Relaxed structures: CuGa2 with Pb on 3 of 14 Ga sites

The cell and atoms relaxed within their starting symmetry. The learned potential PET-MAD chose the sites of any additives.

The crystal (Cu7Ga11Pb3), relaxed in r2SCAN:
21
Lattice="6.3988 0.0263 -0.2168 1.3084 7.0694 -0.2066 2.3169 2.0018 8.0605" pbc="T T T"
Pb 7.132 4.801 0.225
Pb 4.552 1.501 0.344
Cu 4.947 6.203 1.427
Pb 1.53 0.986 1.58
Ga 4.283 3.921 1.807
Cu 2.524 5.586 2.576
Ga 6.913 7.185 2.786
Ga 1.768 3.329 3.154
Cu 6.227 4.881 3.421
Ga 5.648 2.478 3.831
Ga 4.409 6.602 3.901
Cu 3.848 4.217 4.395
Ga 8.18 5.824 4.834
Ga 2.99 1.855 4.923
Cu 7.342 3.499 5.516
Ga 8.152 8.163 5.792
Ga 5.576 5.276 6.07
Cu 4.918 2.752 6.328
Ga 3.08 4.399 6.9
Cu 2.59 1.995 7.312
Ga 5.95 7.524 7.309
